Relaxed surfaces of Ru2GeSi (P21)

Miller indices refer to the conventional cell with roughly a = 9.6 Å, b = 4.8 Å, c = 4.8 Å, beta = 90.1°. A slab's termination, or an adsorbate's site, needn't be the most stable one. Unless it was free, the lattice is the bulk crystal's, which may come from another functional.

A (100) slab (8 Ge, 16 Ru and 8 Si atoms), relaxed in r2SCAN:
32
Lattice="4.776 0 0 0 4.7832 0 0 0 32.2619" pbc="T T F"
Ge 1.54 1.976 7.36
Ru 0.833 4.376 7.508
Ge 3.238 4.276 8.102
Ru 4.08 1.827 8.45
Si 0.787 0.436 9.746
Ru 1.761 2.921 9.705
Si 3.977 2.772 10.62
Ru 2.957 0.562 10.78
Ru 0.561 4.21 11.94
Si 1.572 1.996 12.079
Si 3.147 4.37 12.926
Ru 4.142 1.822 13.07
Ru 1.783 2.976 14.281
Ge 0.785 0.424 14.478
Ge 4.012 2.832 15.322
Ru 3.033 0.577 15.486
Ru 0.645 4.193 16.776
Ge 1.624 1.938 16.94
Ge 3.173 4.347 17.784
Ru 4.171 1.794 17.981
Ru 1.754 2.949 19.192
Si 0.759 0.401 19.336
Si 3.96 2.774 20.183
Ru 2.949 0.56 20.322
Ru 0.569 4.208 21.482
Si 1.589 1.999 21.641
Si 3.175 4.334 22.516
Ru 4.149 1.849 22.557
Ru 1.692 2.943 23.812
Ge 0.85 0.494 24.159
Ru 3.221 0.394 24.754
Ge 3.928 2.794 24.902

A (001) slab (12 Ge, 24 Ru and 12 Si atoms), relaxed in r2SCAN with the first 16 atoms held:
48
Lattice="4.776 0 0 0 9.5683 0 0 0 27.5554" pbc="T T F"
Ru 4.152 3.079 12.01
Ru 4.178 7.719 11.993
Ge 1.631 8.753 12.138
Si 1.587 4.048 12.201
Ge 4.019 0.824 13.029
Si 3.975 5.53 12.966
Ru 1.79 1.859 13.174
Ru 1.764 6.499 13.157
Ru 0.569 4.206 14.397
Ru 0.653 8.927 14.388
Ge 3.181 7.932 14.547
Si 3.153 3.216 14.571
Ge 0.793 1.649 15.403
Si 0.765 6.366 15.379
Ru 3.041 0.654 15.562
Ru 2.957 5.375 15.554
Ge 1.664 8.68 7.308
Ru 4.054 7.926 7.441
Ru 3.936 3.352 7.498
Si 1.535 3.972 7.533
Ge 4.091 0.872 8.01
Si 4.155 5.639 8.124
Ru 1.765 1.731 8.378
Ru 1.797 6.386 8.38
Ru 0.691 8.929 9.644
Si 3.117 3.227 9.743
Ru 0.603 4.214 9.727
Ge 3.161 7.971 9.734
Ge 0.773 1.645 10.604
Si 0.8 6.407 10.591
Ru 3.038 0.659 10.778
Ru 2.973 5.376 10.797
Ru 4.132 3.074 16.776
Ru 4.176 7.736 16.765
Si 1.558 4.069 16.957
Ge 1.638 8.791 16.968
Ge 4.059 0.821 17.838
Si 3.986 5.577 17.804
Ru 1.726 6.518 17.849
Ru 1.754 1.863 17.873
Ru 0.598 4.102 19.143
Ru 0.629 8.809 19.221
Si 3.057 3.278 19.369
Ge 3.056 8.033 19.642
Si 0.714 6.34 20.027
Ru 3.203 0.944 20.124
Ru 3.115 5.576 20.053
Ge 0.822 1.584 20.212

A (010) slab (12 Ge, 24 Ru and 12 Si atoms), relaxed in r2SCAN with the first 16 atoms held:
48
Lattice="4.7832 0 0 -0.0065 9.5683 0 0 0 27.5806" pbc="T T F"
Ru 0.576 4.2 11.986
Ru 0.581 8.921 12.07
Ge 4.354 1.643 12.21
Si 4.375 6.359 12.182
Si 2.772 4.044 13.004
Ge 2.831 8.749 13.048
Ru 1.8 1.854 13.207
Ru 1.814 6.493 13.18
Ru 4.201 5.368 14.374
Ru 4.196 0.647 14.458
Si 0.402 3.209 14.57
Ge 0.423 7.926 14.598
Ge 1.946 0.819 15.436
Si 2.005 5.525 15.392
Ru 2.963 3.075 15.568
Ru 2.977 7.714 15.595
Ge 4.476 1.613 7.364
Ru 0.291 4.061 7.533
Ru 0.371 8.757 7.461
Si 4.363 6.425 7.571
Ge 2.753 8.847 7.99
Si 2.7 4.144 8.224
Ru 1.929 1.858 8.395
Ru 1.902 6.48 8.437
Ru 4.212 0.663 9.684
Si 0.365 3.18 9.741
Ru 4.167 5.431 9.76
Ge 0.405 7.911 9.788
Ge 1.949 0.795 10.619
Si 1.957 5.564 10.641
Ru 2.959 3.061 10.803
Ru 2.97 7.751 10.837
Ru 0.576 4.175 16.75
Ru 0.574 8.925 16.832
Si 4.341 6.341 16.946
Ge 4.335 1.635 17.006
Si 2.754 4.051 17.814
Ru 1.783 6.478 17.827
Ru 1.802 1.789 17.935
Ge 2.802 8.79 17.872
Ru 4.29 5.393 19.126
Ru 4.329 0.627 19.256
Si 0.393 3.152 19.444
Ge 0.306 7.797 19.555
Si 1.99 5.475 19.998
Ru 2.79 3.198 20.079
Ru 2.69 7.857 20.138
Ge 2.057 0.793 20.265

A (10-1) slab (12 Ge, 24 Ru and 12 Si atoms), relaxed in r2SCAN:
48
Lattice="4.776 0 0 0 10.6943 0 0 0 25.7285" pbc="T T F"
Ge 4.145 1.627 7.128
Ru 2.976 6.805 7.373
Ge 3.056 9.373 7.398
Ru 4.114 4.103 7.6
Si 0.707 7.614 7.582
Ru 1.789 2.373 7.827
Si 1.685 4.786 7.85
Ru 0.602 10.227 7.818
Si 3.955 5.787 9.33
Ru 3.042 0.265 9.381
Ru 4.109 8.215 9.454
Si 3.183 3.06 9.61
Ge 0.759 1.211 9.661
Ru 1.736 6.595 9.93
Ge 1.613 9.067 9.934
Ru 0.651 3.975 9.99
Ru 3.006 4.525 11.528
Ge 4.015 10.13 11.476
Ru 4.154 1.915 11.563
Si 0.782 5.475 11.834
Ge 3.179 7.263 11.757
Ru 1.792 0.318 12.06
Ru 0.661 8.244 12.073
Si 1.596 2.719 12.153
Si 3.984 3.702 13.576
Ru 4.18 6.103 13.668
Ru 3.049 8.872 13.655
Si 3.17 0.947 13.895
Ge 0.791 9.852 13.972
Ru 0.618 1.896 14.2
Ru 1.766 4.507 14.165
Ge 1.627 6.986 14.253
Ru 3.039 2.446 15.739
Ge 4.001 8.049 15.795
Ru 4.124 10.521 15.798
Si 0.795 3.362 16.119
Ge 3.147 5.21 16.068
Ru 0.654 6.157 16.347
Ru 1.721 8.901 16.275
Si 1.567 0.634 16.399
Si 4.073 1.636 17.879
Ru 4.177 4.049 17.902
Ru 2.99 6.889 17.911
Ru 1.726 2.319 18.128
Si 3.095 9.501 18.146
Ge 0.668 7.743 18.331
Ru 0.588 10.31 18.355
Ge 1.757 4.795 18.6
